Relaxed structures from a DFT study of an O vacancy near the interface of Al2O3 on GaN(0001)

They can include metastable forms and reference structures, such as a clean host or a free molecule. Learned potentials proposed many of the starting structures, and made any amorphous part.

A periodic cell (Al52Ga75H4N75O78, charge +1, net moment 1 μB), relaxed in r2SCAN:
284
Lattice="11.4785 0 0 -0.4415 11.47 0 -0.3313 -0.3754 23.6772" pbc="T T T"
N 2.537 3.995 0.036
N 0.801 10.086 0.033
N 8.759 2.462 0.125
N 7.883 5.499 0.058
N 6.55 0.173 0.234
N 0.345 1.686 0.192
N 10.969 4.779 0.166
N 4.76 6.27 0.191
N 1.698 7.057 0.249
N 6.972 8.557 0.156
N 3.917 9.369 0.2
N 10.058 7.832 0.281
N 9.167 10.895 0.273
Ga 5.169 1.478 0.673
Ga 2.167 2.195 0.694
Ga 7.372 3.74 0.694
Ga 4.316 4.467 0.746
Ga 2.551 10.629 0.744
Ga 10.49 2.998 0.797
Ga 1.255 5.236 0.804
Ga 9.591 6.012 0.826
Ga 6.571 6.753 0.786
Ga 3.49 7.577 0.831
Ga 0.354 8.353 0.829
Ga 5.682 9.829 0.836
Ga 10.976 11.333 0.798
Ga 8.311 0.73 0.854
Ga 8.699 9.086 0.881
N 5.195 1.436 2.66
N 2.123 2.197 2.666
N 10.514 2.963 2.737
N 7.406 3.723 2.683
N 4.314 4.481 2.708
N 1.245 5.253 2.743
N 6.542 6.779 2.741
N 2.55 10.615 2.707
N 10.965 11.366 2.739
N 8.298 0.685 2.778
N 9.626 6.01 2.767
N 3.447 7.555 2.762
N 0.366 8.319 2.764
N 8.736 9.083 2.804
N 5.66 9.847 2.768
Ga 3.441 0.929 3.338
Ga 5.647 3.209 3.333
Ga 6.517 0.177 3.366
Ga 0.368 1.686 3.362
Ga 8.736 2.475 3.377
Ga 2.561 3.966 3.365
Ga 10.958 4.742 3.391
Ga 7.852 5.493 3.37
Ga 4.772 6.264 3.361
Ga 1.684 7.034 3.398
Ga 10.073 7.798 3.397
Ga 6.969 8.561 3.409
Ga 3.88 9.347 3.373
Ga 0.806 10.099 3.4
Ga 9.19 10.875 3.394
N 6.525 0.162 5.314
N 3.433 0.919 5.299
N 0.358 1.677 5.32
N 8.747 2.454 5.332
N 5.65 3.212 5.294
N 2.549 3.965 5.324
N 10.954 4.733 5.343
N 7.859 5.502 5.32
N 4.767 6.272 5.318
N 1.673 7.019 5.345
N 10.076 7.791 5.346
N 3.878 9.331 5.324
N 0.793 10.081 5.344
N 9.193 10.863 5.34
N 6.977 8.569 5.351
Ga 5.197 1.431 5.936
Ga 4.321 4.484 5.932
Ga 8.296 0.661 5.952
Ga 2.115 2.183 5.973
Ga 10.517 2.949 5.977
Ga 7.413 3.723 5.951
Ga 1.233 5.24 5.994
Ga 9.624 6.006 5.969
Ga 6.538 6.777 5.954
Ga 3.436 7.543 5.962
Ga 0.36 8.295 5.996
Ga 8.757 9.074 5.97
Ga 5.643 9.849 5.957
Ga 2.557 10.605 5.957
Ga -0.521 11.365 5.98
N -0.069 -0.123 7.934
N 8.297 0.641 7.904
N 5.19 1.43 7.884
N 2.107 2.173 7.942
N 10.519 2.934 7.942
N 7.416 3.722 7.904
N 4.313 4.491 7.882
N 9.622 5.997 7.921
N 6.547 6.789 7.902
N 3.423 7.537 7.918
N 8.775 9.067 7.919
N 5.638 9.851 7.909
N 2.551 10.593 7.902
N 1.22 5.224 7.967
N 0.367 8.274 7.955
Ga 6.519 0.175 8.538
Ga 3.442 0.888 8.541
Ga 8.734 2.423 8.52
Ga 5.636 3.215 8.489
Ga 4.775 6.279 8.501
Ga 6.992 8.59 8.51
Ga 3.868 9.324 8.537
Ga 0.345 1.643 8.597
Ga 2.571 3.958 8.556
Ga 10.916 4.728 8.595
Ga 7.858 5.511 8.554
Ga 1.679 7 8.619
Ga 10.076 7.768 8.583
Ga 0.808 10.059 8.584
Ga 9.199 10.854 8.562
N 5.628 3.232 10.428
N 4.793 6.295 10.433
N 7.005 8.638 10.446
N 6.486 0.219 10.495
N 3.436 0.863 10.498
N 8.716 2.413 10.457
N 2.603 3.928 10.534
N 7.836 5.512 10.524
N 10.068 7.74 10.533
N 3.862 9.322 10.485
N 0.831 10.016 10.533
N 9.217 10.866 10.513
N 0.333 1.614 10.603
N 10.868 4.712 10.581
N 1.699 6.925 10.631
Ga 7.397 3.701 11.008
Ga 5.643 9.884 11.031
Ga 5.152 1.495 11.103
Ga 2.135 2.132 11.085
Ga 10.441 2.897 11.107
Ga 4.375 4.536 11.061
Ga 6.534 6.844 11.064
Ga 3.481 7.543 11.118
Ga 8.788 9.091 11.09
Ga 8.28 0.636 11.176
Ga 1.194 5.11 11.164
Ga 2.559 10.563 11.195
Ga -0.501 11.229 11.239
Ga 9.56 6.013 11.278
Ga 0.355 8.232 11.287
H 8.257 0.551 12.709
O 7.288 3.374 12.84
O 6.647 7.329 12.84
O 4.731 2.029 12.918
O 1.029 4.324 12.872
O 4.762 4.782 12.933
O 3.909 7.517 12.926
O 9.082 8.999 12.941
O 5.42 9.954 12.862
O 1.973 1.841 12.965
O 10.287 2.68 13.038
O -0.231 10.676 13.055
O 2.642 10.756 13.111
O 9.153 6.166 13.156
Al 0.481 2.501 13.693
Al 5.65 3.39 13.736
Al 8.194 7.661 13.685
Al 5.388 8.34 13.796
Al 8.662 2.914 13.888
Al 4.081 6.085 13.928
Al 4.248 10.755 13.934
Al 3.339 2.05 14.12
Al 10.426 9.408 14.171
Al 1.149 11.14 14.248
Al 1.215 4.848 14.485
O 0.254 1.006 14.824
O 8.515 1.364 14.771
O 6.995 8.628 14.831
Al 9.49 5.777 14.924
O 2.561 5.888 14.863
O 5.374 0.568 14.963
O 4.143 3.417 15
O 4.418 9.395 15.006
O 8.987 4.081 15.121
O 5.132 6.845 15.069
O 9.652 7.758 15.095
O 6.669 3.046 15.206
O 1.293 3.195 15.167
O -0.242 5.403 15.18
O 0.583 9.664 15.219
O 2.921 0.707 15.254
Al 10.041 0.665 15.345
O 9.353 10.408 15.268
Al 6.891 1.228 15.588
O 7.579 6.018 15.651
Al 7.868 9.723 15.932
Al 6.511 7.35 16.138
Al 7.482 4.304 16.25
Al 2.458 6.544 16.532
O 7.081 11.128 16.523
Al 4.349 0.867 16.553
Al 0.668 2.161 16.612
O 10.346 1.703 16.719
Al 4.287 3.925 16.722
O 2.644 8.268 16.663
Al 4.115 9.184 16.68
Al 0.912 8.914 16.861
Al -0.174 5.335 16.978
O 9.663 5.993 17.043
Al 9.539 7.753 16.982
O 0.783 6.815 17.059
O 7.906 8.377 17.094
O 6.048 1.495 17.196
O 5.892 4.537 17.325
O 3.734 2.389 17.404
O 3.177 5.211 17.449
O 5.33 8.044 17.369
O 0.314 3.729 17.507
O 10.681 8.985 17.456
O 3.972 10.768 17.466
O 8.517 3.915 17.748
O 1.387 1.238 17.911
Al 9.465 2.49 18.007
Al 7.052 0.409 18.064
O 1.536 9.769 18.427
O 8.478 1.178 18.673
Al 9.028 5.491 18.733
Al 1.51 -0.059 19.084
O 9.655 7.321 19.14
Al 5.079 7.683 19.087
Al 3.482 2.364 19.17
Al 5.922 4.67 19.151
Al 10.225 9.296 19.177
O 10.776 5.074 19.254
O 5.873 10.84 19.267
O -0.647 11.021 19.341
O 10.544 2.265 19.41
Al 0.341 3.515 19.365
Al 2.938 5.333 19.408
O 4.666 6.007 19.412
O 3.741 8.811 19.403
O 8.649 10.177 19.369
Al 4.065 10.649 19.369
O 2.199 3.631 19.463
O 1.691 6.641 19.524
O 3.356 0.593 19.551
Al 9.854 0.522 19.654
O 4.948 3.28 19.714
O 7.529 5.245 19.716
Al 1.945 8.452 19.671
Al -0.188 6.719 19.859
O 6.501 8.132 19.945
Al 7.086 9.738 19.885
O 0.131 8.523 20.11
O 1.584 -0.287 21.12
O 0.506 3.671 21.278
O 3.077 5.146 21.316
O 3.969 10.624 21.311
O 9.343 0.664 21.392
O 6.771 2.08 21.363
O 3.438 2.277 21.471
O 2.053 8.653 21.488
Al 5.308 2.963 21.615
O 8.98 3.879 21.577
O 5.826 4.791 21.591
O 10.758 6.284 21.552
Al 3.146 0.444 21.673
Al 7.607 5.15 21.691
O 8.01 6.933 21.738
O 4.834 7.651 21.74
O 10.011 9.269 21.721
O 7.226 9.793 21.652
Al 2.238 3.645 21.807
Al 0.485 9.606 21.763
Al 8.378 2.148 21.923
Al 6.634 8.091 21.898
Al 10.608 4.517 21.995
Al 4.495 5.907 22.017
Al 3.671 9.01 22.029
Al 9.622 7.531 22.131
Al 8.768 10.501 22.13
H -0.017 1.287 22.848
H 6.261 -0.236 22.89
H 1.379 6.712 22.907
N 3.1 0.515 23.639
N 5.275 2.864 23.653

A periodic cell (Al52Ga75H4N75O78, charge +1, net moment 1 μB), relaxed in r2SCAN:
284
Lattice="11.4785 0 0 -0.4415 11.47 0 -0.3313 -0.3754 23.6772" pbc="T T T"
N 7.859 5.495 0.042
N 0.795 10.083 0.043
N 8.737 2.456 0.116
N 2.524 4.002 0.064
N 10.95 4.781 0.138
N 6.537 0.168 0.233
N 0.334 1.685 0.194
N 4.748 6.262 0.18
N 6.961 8.553 0.155
N 3.9 9.357 0.194
N 1.681 7.057 0.256
N 10.042 7.83 0.299
N 9.155 10.891 0.29
Ga 5.157 1.48 0.67
Ga 2.157 2.194 0.696
Ga 7.351 3.737 0.679
Ga 4.309 4.461 0.747
Ga 2.544 10.624 0.748
Ga 10.472 3.003 0.777
Ga 1.227 5.236 0.801
Ga 9.571 6.002 0.811
Ga 6.555 6.748 0.778
Ga 3.478 7.567 0.826
Ga 0.34 8.352 0.838
Ga 5.665 9.825 0.828
Ga 10.967 11.334 0.803
Ga 8.296 0.73 0.854
Ga 8.681 9.085 0.889
N 5.184 1.438 2.663
N 2.11 2.199 2.669
N 10.498 2.967 2.727
N 7.393 3.726 2.679
N 4.305 4.484 2.712
N 1.227 5.258 2.746
N 6.53 6.783 2.737
N 2.539 10.618 2.713
N 10.952 11.37 2.745
N 8.284 0.689 2.781
N 9.609 6.012 2.761
N 3.435 7.557 2.763
N 0.352 8.324 2.774
N 8.72 9.087 2.813
N 5.647 9.851 2.765
Ga 3.431 0.934 3.337
Ga 5.638 3.21 3.332
Ga 6.504 0.181 3.367
Ga 0.353 1.695 3.356
Ga 8.722 2.481 3.373
Ga 2.548 3.97 3.358
Ga 10.94 4.745 3.384
Ga 7.837 5.494 3.365
Ga 4.762 6.265 3.357
Ga 1.671 7.037 3.394
Ga 10.055 7.799 3.393
Ga 6.953 8.564 3.408
Ga 3.869 9.352 3.37
Ga 0.794 10.107 3.401
Ga 9.175 10.882 3.397
N 6.515 0.174 5.319
N 3.423 0.931 5.3
N 0.344 1.688 5.317
N 8.735 2.463 5.333
N 5.642 3.217 5.297
N 2.54 3.974 5.321
N 10.939 4.741 5.342
N 7.845 5.508 5.321
N 4.76 6.28 5.314
N 1.662 7.033 5.348
N 10.058 7.8 5.349
N 3.868 9.348 5.324
N 0.781 10.097 5.349
N 9.177 10.875 5.347
N 6.962 8.58 5.353
Ga 5.185 1.44 5.945
Ga 4.315 4.491 5.926
Ga 3.436 7.558 5.942
Ga 11.382 -0.089 5.977
Ga 8.282 0.674 5.963
Ga 2.102 2.192 5.968
Ga 10.503 2.956 5.974
Ga 7.402 3.73 5.957
Ga 1.222 5.246 5.977
Ga 9.606 6.012 5.963
Ga 6.529 6.788 5.955
Ga 0.342 8.312 5.981
Ga 8.738 9.087 5.971
Ga 5.634 9.864 5.962
Ga 2.548 10.622 5.959
N -0.089 -0.101 7.935
N 8.286 0.66 7.922
N 5.175 1.441 7.895
N 2.093 2.186 7.935
N 10.511 2.945 7.94
N 7.408 3.731 7.914
N 4.314 4.502 7.876
N 9.603 6.007 7.922
N 6.542 6.807 7.906
N 3.433 7.562 7.897
N 8.756 9.085 7.929
N 5.631 9.876 7.915
N 2.539 10.619 7.91
N 1.213 5.242 7.956
N 0.346 8.301 7.954
Ga 8.732 2.441 8.542
Ga 5.63 3.22 8.509
Ga 2.572 3.965 8.533
Ga 4.772 6.289 8.491
Ga 1.691 7.029 8.534
Ga 6.971 8.61 8.527
Ga 3.865 9.353 8.534
Ga 6.506 0.198 8.566
Ga 3.427 0.919 8.568
Ga 0.338 1.661 8.61
Ga 10.902 4.736 8.578
Ga 7.837 5.517 8.566
Ga 10.046 7.777 8.555
Ga 0.791 10.099 8.561
Ga 9.185 10.873 8.578
N 5.622 3.235 10.445
N 4.784 6.312 10.419
N 6.475 0.254 10.523
N 3.4 0.903 10.525
N 8.735 2.441 10.484
N 2.6 3.962 10.498
N 7.815 5.525 10.539
N 10.053 7.744 10.543
N 6.984 8.664 10.467
N 3.851 9.362 10.476
N 0.801 10.046 10.539
N 9.208 10.876 10.531
N 0.328 1.618 10.606
N 10.875 4.731 10.563
N 1.713 7 10.553
Ga 7.386 3.704 11.048
Ga 1.221 5.186 11.012
Ga 0.351 8.252 11.007
Ga 2.112 2.185 11.147
Ga 10.468 2.91 11.141
Ga 4.376 4.548 11.065
Ga 6.512 6.864 11.087
Ga 3.505 7.583 11.095
Ga 8.762 9.112 11.111
Ga 5.622 9.927 11.079
Ga 8.27 0.664 11.192
Ga 5.119 1.515 11.186
Ga 2.545 10.597 11.198
Ga 9.539 5.997 11.285
Ga -0.527 11.265 11.293
H 8.326 0.593 12.726
O 1.129 4.914 12.846
O 7.305 3.321 12.867
O 4.818 4.777 12.905
O 6.591 7.389 12.855
O 3.893 7.513 12.9
O 9.095 8.953 12.949
O 5.3 10.031 12.888
O 4.676 1.967 12.983
O 1.837 2.325 12.983
O 10.405 2.949 13.091
O -0.284 10.661 13.101
O 2.523 10.77 13.076
O 9.091 6.149 13.152
Al 8.143 7.66 13.697
Al 5.615 3.31 13.758
Al 0.563 3.437 13.767
Al 5.296 8.426 13.82
Al 8.724 2.905 13.895
Al 4.103 6.065 13.904
Al 0.933 6.214 14.001
Al 4.116 10.934 13.986
Al 10.404 9.351 14.212
Al 1.121 11.061 14.304
Al 2.982 2.305 14.374
O 8.658 1.349 14.783
O 2.52 6.099 14.77
O -0.242 5.196 14.889
Al 9.398 5.745 14.937
O 6.961 8.651 14.862
O 5.565 0.505 15.015
O 4.156 3.565 14.986
O 4.271 9.452 14.996
O 5.095 6.873 15.08
O 9.657 7.685 15.099
O 3.121 0.644 15.15
O 0.449 0.694 15.238
O 6.674 2.998 15.226
O 8.965 4.049 15.161
O 0.624 9.472 15.155
O 1.467 3.037 15.277
O 9.362 10.337 15.297
Al 10.159 0.582 15.422
Al 7.033 1.207 15.621
O 7.559 5.991 15.655
Al 7.888 9.682 15.991
Al 6.497 7.338 16.143
Al 7.459 4.26 16.272
Al 4.523 0.853 16.515
Al 2.521 6.523 16.487
Al 0.715 2.033 16.635
O 7.204 11.127 16.609
Al 4.327 3.948 16.715
Al -0.083 5.188 16.691
Al 4.106 9.204 16.689
O 10.373 1.63 16.803
O 0.785 6.721 16.765
O 2.663 8.233 16.801
Al 0.933 8.859 16.838
O 9.771 5.867 16.943
Al 9.569 7.638 17.055
O 7.934 8.297 17.099
O 6.149 1.501 17.231
O 3.797 2.358 17.278
O 5.909 4.543 17.347
O 3.199 5.2 17.414
O 5.34 8.076 17.368
O 10.715 8.923 17.426
O 0.232 3.679 17.491
O 4.015 10.785 17.491
O 8.511 3.869 17.754
Al 9.504 2.479 18.04
Al 7.108 0.408 18.122
O 1.537 1.399 18.125
O 1.519 9.788 18.419
Al 9.054 5.385 18.709
O 8.5 1.194 18.755
Al 3.3 2.307 18.98
O 9.662 7.216 19.001
Al 5.071 7.687 19.081
Al 10.286 9.355 19.109
Al 1.556 -0.057 19.159
Al 5.885 4.641 19.185
O 5.913 10.819 19.298
O -0.621 11.061 19.28
Al 0.336 3.503 19.366
O 2.166 3.672 19.407
O 10.716 4.985 19.402
Al 2.925 5.328 19.388
O 4.642 6.015 19.403
O 1.646 6.641 19.417
O 3.739 8.82 19.426
O 8.693 10.145 19.368
Al 4.106 10.653 19.399
O 10.566 2.246 19.457
O 3.395 0.583 19.602
Al 1.929 8.448 19.642
Al 9.881 0.535 19.688
O 4.822 3.262 19.66
O 7.525 5.208 19.704
Al -0.223 6.68 19.835
O 6.5 8.11 19.945
Al 7.127 9.698 19.881
O 0.091 8.505 20.076
O 1.583 -0.309 21.12
O 6.737 2.081 21.336
O 0.523 3.642 21.302
O 3.037 5.162 21.307
O 3.973 10.612 21.342
O 9.341 0.648 21.414
O 3.406 2.28 21.543
O 5.797 4.771 21.534
O 2.029 8.626 21.467
Al 5.242 2.935 21.553
O 8.959 3.86 21.579
O 10.762 6.311 21.559
O 7.251 9.764 21.648
Al 3.154 0.449 21.679
Al 7.593 5.133 21.656
O 8.013 6.921 21.729
O 4.828 7.639 21.741
Al 2.232 3.646 21.841
O 10.029 9.266 21.753
Al 0.474 9.584 21.777
Al 8.345 2.139 21.91
Al 10.601 4.514 21.942
Al 6.629 8.075 21.897
Al 4.476 5.896 22
Al 3.652 8.991 22.018
Al 8.773 10.489 22.149
Al 9.618 7.53 22.153
H -0.025 1.288 22.849
H 6.243 -0.239 22.889
H 1.353 6.71 22.913
N 5.26 2.86 23.647
N 3.087 0.507 23.651

A periodic cell (Al52Ga75H4N75O78, charge -1, net moment 1 μB), relaxed in r2SCAN:
284
Lattice="11.4785 0 0 -0.4415 11.47 0 -0.3313 -0.3754 23.6772" pbc="T T T"
N 7.859 5.498 0.027
N 0.793 10.086 0.031
N 8.736 2.458 0.108
N 2.523 4.005 0.056
N 10.951 4.784 0.119
N 6.959 8.556 0.145
N 6.536 0.171 0.227
N 0.333 1.687 0.184
N 4.748 6.265 0.171
N 1.681 7.059 0.246
N 3.901 9.362 0.184
N 10.04 7.835 0.29
N 9.153 10.895 0.28
Ga 5.156 1.483 0.668
Ga 2.156 2.195 0.696
Ga 7.349 3.74 0.676
Ga 4.308 4.463 0.745
Ga 2.542 10.627 0.746
Ga 10.473 3.006 0.773
Ga 1.225 5.238 0.798
Ga 9.572 6.003 0.804
Ga 6.556 6.75 0.776
Ga 3.477 7.57 0.824
Ga 0.34 8.354 0.834
Ga 5.664 9.827 0.83
Ga 10.966 11.336 0.801
Ga 8.295 0.732 0.856
Ga 8.68 9.088 0.888
N 5.183 1.435 2.657
N 2.111 2.194 2.666
N 10.499 2.964 2.72
N 7.393 3.724 2.671
N 4.306 4.482 2.705
N 1.226 5.255 2.738
N 6.532 6.781 2.731
N 2.539 10.615 2.706
N 10.952 11.366 2.74
N 8.286 0.685 2.779
N 9.61 6.009 2.75
N 3.436 7.556 2.756
N 0.352 8.322 2.765
N 8.721 9.086 2.808
N 5.647 9.848 2.763
Ga 3.431 0.928 3.344
Ga 5.638 3.207 3.334
Ga 6.505 0.178 3.372
Ga 0.353 1.689 3.362
Ga 8.723 2.478 3.376
Ga 2.548 3.967 3.36
Ga 10.94 4.741 3.389
Ga 7.839 5.491 3.368
Ga 4.763 6.263 3.359
Ga 1.671 7.035 3.396
Ga 10.056 7.795 3.395
Ga 6.956 8.562 3.413
Ga 3.868 9.35 3.378
Ga 0.795 10.103 3.405
Ga 9.178 10.877 3.407
N 6.519 0.165 5.322
N 3.425 0.915 5.304
N 0.346 1.672 5.321
N 8.737 2.453 5.332
N 5.645 3.206 5.296
N 2.542 3.964 5.318
N 10.94 4.732 5.341
N 7.85 5.5 5.32
N 4.763 6.272 5.312
N 1.664 7.025 5.341
N 10.062 7.79 5.344
N 3.869 9.341 5.328
N 0.784 10.086 5.346
N 6.968 8.573 5.356
N 9.184 10.863 5.355
Ga 4.317 4.481 5.928
Ga 8.288 0.664 5.973
Ga 5.186 1.429 5.953
Ga 2.105 2.18 5.974
Ga 10.507 2.945 5.981
Ga 7.406 3.721 5.963
Ga 1.225 5.241 5.986
Ga 9.612 6.008 5.978
Ga 6.532 6.779 5.959
Ga 3.434 7.548 5.952
Ga 0.344 8.302 5.994
Ga 8.748 9.072 5.99
Ga 5.636 9.854 5.97
Ga 2.541 10.608 5.983
Ga 10.951 11.363 6.003
N 8.29 0.647 7.929
N 5.174 1.427 7.904
N 2.097 2.168 7.937
N 10.515 2.926 7.943
N 7.412 3.718 7.919
N 4.319 4.489 7.875
N 9.61 6.001 7.932
N 6.546 6.796 7.906
N 3.432 7.551 7.898
N 0.349 8.283 7.944
N 8.771 9.064 7.944
N 5.636 9.864 7.921
N 2.524 10.595 7.935
N 1.217 5.23 7.954
N -0.514 11.337 7.961
Ga 5.631 3.207 8.515
Ga 2.573 3.951 8.529
Ga 4.772 6.28 8.49
Ga 6.982 8.598 8.532
Ga 3.865 9.338 8.542
Ga 6.51 0.186 8.574
Ga 3.423 0.895 8.582
Ga 0.344 1.637 8.62
Ga 8.738 2.428 8.551
Ga 10.907 4.721 8.58
Ga 7.845 5.51 8.57
Ga 1.68 7.028 8.573
Ga 10.082 7.765 8.618
Ga 9.193 10.856 8.589
Ga 0.786 10.036 8.652
N 4.794 6.299 10.416
N 6.479 0.245 10.532
N 3.401 0.876 10.543
N 8.741 2.426 10.495
N 5.626 3.221 10.454
N 2.613 3.93 10.49
N 7.814 5.511 10.542
N 1.723 6.975 10.533
N 6.993 8.653 10.471
N 3.859 9.35 10.483
N 9.212 10.863 10.54
N 0.332 1.593 10.615
N 10.878 4.712 10.562
N 10.086 7.728 10.576
N 0.792 9.945 10.625
Ga 7.392 3.693 11.048
Ga 1.237 5.174 10.98
Ga 2.112 2.166 11.148
Ga 10.481 2.897 11.141
Ga 4.375 4.54 11.06
Ga 6.514 6.856 11.085
Ga 3.49 7.561 11.072
Ga 8.792 9.083 11.098
Ga 5.626 9.913 11.073
Ga 8.28 0.645 11.197
Ga 5.115 1.502 11.193
Ga 2.524 10.56 11.213
Ga 9.543 6 11.275
Ga -0.507 11.223 11.298
Ga 0.376 8.114 11.454
H 8.316 0.594 12.734
O 1.153 4.932 12.819
O 7.309 3.335 12.878
O 4.804 4.796 12.905
O 6.578 7.394 12.856
O 3.899 7.528 12.883
O 5.308 10.036 12.888
O 4.667 1.992 12.997
O 1.838 2.339 12.986
O 9.069 8.985 12.957
O 10.42 2.975 13.102
O -0.301 10.717 13.141
O 2.527 10.788 13.103
O 9.053 6.162 13.152
Al 0.586 3.495 13.749
Al 8.131 7.68 13.682
Al 5.614 3.34 13.753
Al 0.87 6.381 13.799
Al 5.286 8.425 13.803
Al 8.744 2.927 13.889
Al 4.053 6.081 13.892
Al 4.129 10.934 13.977
Al 10.422 9.346 14.185
Al 1.12 11.079 14.319
Al 2.99 2.327 14.36
O 2.439 6.19 14.706
O 8.663 1.372 14.785
O -0.241 5.323 14.834
Al 9.397 5.773 14.914
O 6.945 8.654 14.863
O 5.568 0.512 15.007
O 4.147 3.602 14.983
O 4.272 9.457 14.991
O 5.061 6.868 15.084
O 9.632 7.705 15.104
O 3.122 0.687 15.173
O 6.664 3.016 15.232
O 8.973 4.073 15.161
O 0.627 9.499 15.178
O 0.466 0.718 15.265
O 1.461 3.081 15.272
O 9.372 10.345 15.29
Al 10.172 0.59 15.407
Al 7.034 1.222 15.609
O 7.544 6.001 15.667
Al 7.895 9.685 15.973
Al 6.477 7.345 16.131
Al 7.457 4.277 16.267
Al 2.491 6.554 16.429
Al 4.517 0.875 16.503
Al 0.712 2.064 16.62
Al -0.075 5.232 16.63
O 7.204 11.13 16.593
Al 4.316 3.982 16.707
Al 4.1 9.217 16.68
O 10.369 1.647 16.792
O 0.773 6.763 16.819
O 2.66 8.253 16.8
Al 0.922 8.861 16.841
O 9.771 5.881 16.942
Al 9.56 7.652 17.043
O 7.925 8.314 17.101
O 6.149 1.505 17.223
O 3.803 2.386 17.278
O 5.901 4.556 17.351
O 3.183 5.241 17.377
O 5.335 8.092 17.362
O 10.7 8.941 17.428
O 0.214 3.722 17.465
O 4.012 10.8 17.482
O 8.503 3.88 17.75
Al 9.497 2.493 18.024
Al 7.109 0.407 18.104
O 1.525 1.434 18.129
O 1.514 9.805 18.419
O 8.497 1.203 18.74
Al 9.057 5.398 18.696
Al 3.299 2.327 18.975
O 9.658 7.228 19.002
Al 5.064 7.697 19.069
Al 10.279 9.367 19.107
Al 1.55 -0.037 19.15
Al 5.883 4.65 19.185
Al 0.335 3.521 19.338
O 5.911 10.825 19.286
O -0.627 11.076 19.272
O 10.561 2.263 19.44
O 2.165 3.7 19.374
O 10.705 4.992 19.416
Al 2.915 5.353 19.367
O 4.634 6.024 19.388
O 1.642 6.658 19.431
O 3.736 8.832 19.416
O 8.686 10.159 19.362
Al 4.101 10.666 19.385
O 3.391 0.596 19.586
Al 1.925 8.464 19.636
Al 9.877 0.552 19.677
O 4.824 3.268 19.661
O 7.525 5.22 19.696
Al -0.227 6.692 19.827
O 6.494 8.116 19.936
Al 7.122 9.704 19.87
O 0.088 8.519 20.071
O 1.579 -0.296 21.109
O 6.738 2.091 21.323
O 0.529 3.648 21.282
O 3.037 5.166 21.295
O 3.97 10.623 21.327
O 9.337 0.657 21.402
O 3.397 2.288 21.525
Al 5.242 2.942 21.548
O 5.796 4.783 21.518
O 2.029 8.643 21.458
O 8.958 3.866 21.567
O 10.765 6.325 21.554
O 7.246 9.771 21.637
Al 3.148 0.458 21.675
Al 7.594 5.141 21.65
O 8.013 6.931 21.718
O 4.823 7.646 21.729
O 10.021 9.276 21.739
Al 2.23 3.656 21.84
Al 0.471 9.594 21.771
Al 8.343 2.148 21.907
Al 10.603 4.522 21.922
Al 6.626 8.081 21.892
Al 4.472 5.902 21.995
Al 3.652 9.002 22.013
Al 9.617 7.538 22.148
Al 8.768 10.498 22.142
H -0.023 1.289 22.84
H 6.244 -0.237 22.883
H 1.352 6.711 22.902
N 3.086 0.509 23.638
N 5.258 2.864 23.63
